Relaxed surfaces of Pt4Au5 (I4/mmm)

Miller indices refer to the conventional cell with roughly a = 8.6 Å, c = 4.0 Å. A slab's termination, or an adsorbate's site, needn't be the most stable one. Unless it was free, the lattice is the bulk crystal's, which may come from another functional.

A (301) slab (25 Au and 20 Pt atoms), relaxed in r2SCAN:
45
Lattice="8.5437 0 0 4.2115 7.4336 0 0 0 23.5767" pbc="T T F"
Au 1.424 0.83 7.027
Au 7.09 0.854 7.049
Au 4.238 5.748 7.049
Au 9.889 5.763 6.979
Au 5.656 3.296 7.065
Pt 4.226 0.833 7.19
Pt 2.808 3.266 7.19
Pt 8.551 3.327 7.201
Pt 7.11 5.8 7.201
Pt 8.518 1.636 9.444
Pt 5.622 6.604 9.444
Au 11.338 6.608 9.417
Au 2.793 1.628 9.502
Pt 5.678 1.639 9.46
Pt 4.225 4.132 9.46
Au 7.046 4.106 9.458
Au 9.942 4.123 9.49
Au 8.489 6.618 9.49
Au 0 0 11.788
Pt 5.707 0.007 11.766
Au 4.246 2.474 11.77
Au 7.112 2.457 11.788
Pt 9.936 2.472 11.811
Pt 2.819 4.962 11.766
Au 5.643 4.977 11.788
Au 8.509 4.959 11.807
Pt 7.048 7.427 11.811
Au 4.267 0.816 14.087
Pt 7.133 0.829 14.132
Au 2.813 3.31 14.087
Au 5.709 3.327 14.119
Pt 8.53 3.301 14.117
Pt 4.238 5.797 14.132
Pt 7.077 5.795 14.117
Au 9.962 5.806 14.075
Au 1.417 0.826 14.16
Pt 5.645 1.634 16.376
Pt 4.204 4.107 16.376
Pt 9.948 4.167 16.386
Pt 8.529 6.601 16.386
Au 8.517 1.686 16.527
Au 7.099 4.137 16.511
Au 5.665 6.579 16.527
Au 11.331 6.604 16.55
Au 2.866 1.67 16.597

A (100) slab (30 Au and 24 Pt atoms), relaxed in r2SCAN:
54
Lattice="7.998 0 0 0 8.6038 0 0 0 27.1257" pbc="T T F"
Au 0.007 0 7.318
Au 0.002 2.866 7.287
Au 0.002 5.738 7.287
Au 2.136 4.302 8.374
Au 5.864 4.302 8.369
Pt 1.967 1.464 8.643
Pt 6.035 1.457 8.631
Pt 1.967 7.14 8.643
Pt 6.035 7.147 8.631
Au 3.998 0 9.698
Pt 4.003 2.855 9.802
Pt 4.003 5.748 9.802
Au 0 0 10.117
Pt 7.993 2.895 10.064
Pt 7.993 5.709 10.064
Au 2.06 4.302 11.325
Au 5.939 4.302 11.333
Au 5.933 1.451 11.439
Au 5.933 7.153 11.439
Au 2.06 1.456 11.453
Au 2.06 7.148 11.453
Pt 4.004 2.884 12.839
Pt 7.992 2.872 12.832
Pt 4.004 5.719 12.839
Pt 7.992 5.732 12.832
Au 0.006 0 12.926
Au 3.994 0 12.889
Au 1.993 4.302 14.2
Au 6.003 4.302 14.236
Pt 2.005 1.43 14.294
Pt 5.994 1.417 14.286
Pt 2.005 7.174 14.294
Pt 5.994 7.186 14.286
Au 7.937 2.846 15.673
Au 4.064 2.851 15.686
Au 4.064 5.752 15.686
Au 7.937 5.758 15.673
Au 4.059 0 15.793
Au 7.938 0 15.801
Au 1.999 4.302 17.008
Pt 2.005 1.407 17.062
Pt 2.005 7.197 17.062
Pt 5.995 1.447 17.324
Pt 5.995 7.157 17.324
Au 5.999 4.302 17.427
Pt 0.033 2.838 18.483
Pt 3.962 2.845 18.495
Pt 0.033 5.766 18.483
Pt 3.962 5.759 18.495
Au 4.133 0 18.757
Au 7.862 0 18.752
Au 1.998 1.436 19.838
Au 1.992 4.302 19.808
Au 1.998 7.168 19.838

A (411) slab (30 Au and 24 Pt atoms), relaxed in r2SCAN:
54
Lattice="8.5437 0 0 1.5245 9.3645 0 0 0 24.7165" pbc="T T F"
Au 2.875 4.828 7.356
Au 5.724 4.901 7.362
Pt 8.572 4.724 7.508
Au 1.473 2.446 7.56
Pt 7.088 2.549 7.743
Pt 4.336 2.503 7.756
Au 5.66 0.184 8.06
Au 8.527 0.253 8.166
Pt 2.91 0.269 8.376
Au 8.585 7.274 8.728
Au 2.937 7.322 8.756
Pt 5.74 7.328 8.942
Pt 1.461 5.082 9.737
Pt 4.278 5.056 9.749
Au 7.127 5.032 9.783
Au 2.818 2.622 10.113
Pt 8.549 2.582 10.123
Au 5.707 2.611 10.183
Pt 1.403 0.151 10.698
Au 7.113 0.175 10.695
Au 4.276 0.178 10.79
Pt 1.489 7.216 11.421
Au 4.324 7.222 11.498
Pt 7.204 7.224 11.472
Au 8.593 4.798 12.128
Au 2.895 4.848 12.172
Pt 5.72 4.82 12.161
Au 1.437 2.352 12.545
Au 4.283 2.402 12.589
Pt 7.156 2.379 12.556
Au 1.533 9.342 13.218
Pt 7.196 9.34 13.245
Pt 4.368 9.349 13.296
Au 8.6 7.021 13.926
Pt 2.929 7.048 14.018
Au 5.763 7.025 14.021
Au 7.168 4.589 14.533
Au 1.514 4.578 14.603
Pt 4.327 4.618 14.594
Au 5.749 2.167 14.933
Pt 2.871 2.117 14.979
Pt 8.598 2.143 14.967
Pt 8.661 9.236 15.775
Au 2.92 9.242 15.96
Au 5.815 9.291 15.988
Pt 1.422 6.931 16.341
Au 4.349 6.947 16.55
Au 7.216 7.016 16.656
Pt 5.788 4.651 16.973
Pt 8.54 4.697 16.961
Pt 4.304 2.476 17.209
Au 2.86 4.754 17.156
Au 7.152 2.299 17.354
Au 1.458 2.372 17.36

A (110) slab (15 Au and 12 Pt atoms), relaxed in r2SCAN:
27
Lattice="3.999 0 0 1.9995 6.0838 0 0 0 30.4607" pbc="T T F"
Au 2 1.99 7.092
Au 3.998 4.093 7.092
Pt 0 0 7.294
Pt 3.998 2.068 9.128
Pt 2 4.015 9.128
Au 1.999 0 9.2
Pt 0 0 11.188
Au 1.999 2.02 11.166
Au 3.999 4.064 11.166
Pt 1.999 0 13.197
Au 3.999 2.01 13.219
Au 2 4.073 13.219
Au 0 0 15.23
Pt 2 2.035 15.23
Pt 3.999 4.049 15.23
Au 3.999 2.01 17.242
Au 2 4.073 17.242
Pt 1.999 0 17.264
Pt 0 0 19.272
Au 1.999 2.02 19.295
Au 3.999 4.064 19.295
Au 1.999 0 21.261
Pt 3.998 2.068 21.333
Pt 2 4.015 21.333
Pt 0 0 23.166
Au 2 1.99 23.369
Au 3.998 4.093 23.369
